Relaxed structures: amorphous Si71Al29 oxynitride with 20% N

A learned potential made each cell by melting and quenching, and DFT then relaxed it at 0 K.

A cell of the glass, with its volume free (Al11N13O51Si27), relaxed in r2SCAN+rVV10:
102
Lattice="11.0871 0 0 0 11.0871 0 0 0 11.0871" pbc="T T T"
Si 8.614 5.487 0.025
O 1.602 2.826 0.121
O 1.569 5.659 0.099
N 2.165 0.148 0.37
Si 0.965 1.368 0.352
O 10.739 7.643 0.426
O 9.19 10.69 0.489
O 6.055 7.137 0.882
O 4.633 1.419 1.062
Al 7.804 9.816 1.099
Si 4.971 3.127 1.17
Al 1.126 7.033 1.184
O 2.296 8.337 1.156
Si 2.522 9.891 1.415
Al 7.726 1.678 1.52
O 0.062 1.596 1.698
N 6.578 3.119 1.71
N 8.168 5.591 1.692
N 6.832 0.104 1.829
O 4.142 10.137 1.824
O 8.011 8.388 2.029
Si 7.21 7.011 2.068
Si 5.195 0.222 2.21
O 4.117 3.983 2.245
O 8.92 2.889 2.465
Si 7.74 4.125 2.494
O 0.678 6.445 2.736
O 1.618 10.284 2.708
Al 10.65 2.697 2.939
O 6.362 6.746 3.405
O 4.816 0.676 3.728
O 0.618 3.98 3.795
Si 3.861 4.232 3.856
O 2.76 5.39 3.929
Si 1.155 5.619 4.002
O 7.556 4.528 4.056
Si 1.451 10.194 4.261
O 10.836 1.869 4.543
N 3.281 2.783 4.468
Si 6.476 5.649 4.586
O 5.117 4.799 4.701
O 0.15 9.248 4.665
Si 3.729 1.225 4.804
N 1.98 0.634 4.973
Al 1.49 2.678 4.956
N 2.46 9.268 5.396
N 0.868 6.491 5.464
Si 1.095 8.172 5.556
Si 9.976 1.903 5.933
O 6.866 6.463 5.902
O 8.722 0.939 6.042
O 9.541 3.479 6.073
Si 2.544 10.733 6.337
N 3.998 0.528 6.398
O 1.657 3.539 6.483
O 9.48 7.005 6.504
Si 7.995 6.774 7.033
O 10.958 1.42 7.152
Al 10.99 6.479 7.161
O 0.803 8.226 7.213
O 6.353 1.192 7.308
Al 8.021 1.233 7.597
Si 9.23 4.117 7.555
Si 5.063 0.403 7.694
O 8.089 5.271 7.745
N 1.67 10.666 7.814
Si 2.342 3.436 7.908
O 7.556 8.078 7.894
O 4.004 3.447 8.013
O 10.668 4.795 7.968
O 5.385 9.947 8.091
O 3.23 8.446 8.247
Si 1.727 9.051 8.325
Si 0.759 0.945 8.425
N 8.702 2.763 8.426
O 1.939 2.027 8.596
O 8.428 0.048 8.94
O 0.02 6.837 9.03
Al 8.141 9.294 8.965
O 1.913 4.525 9.069
Si 4.553 8.914 9.071
O 4.382 1.137 9.167
Si 4.739 2.841 9.33
O 9.771 9.072 9.368
O 6.299 2.552 9.483
O 5.393 7.577 9.463
Al 0.339 5.251 9.729
Si 7.801 2.994 9.799
O 1.178 8.955 9.808
N 11.008 0.938 9.958
Si 10.868 8.143 10.02
Si 9.395 0.512 10.281
O 8.033 6.807 10.323
O 4.225 9.822 10.337
O 7.596 4.371 10.525
Si 6.608 7.589 10.533
O 7.174 9.167 10.523
Al 3.808 0.364 10.74
N 4.269 3.611 10.752
Al 2.518 4.226 10.823
O 10.056 4.913 10.752
O 8.425 1.842 10.883
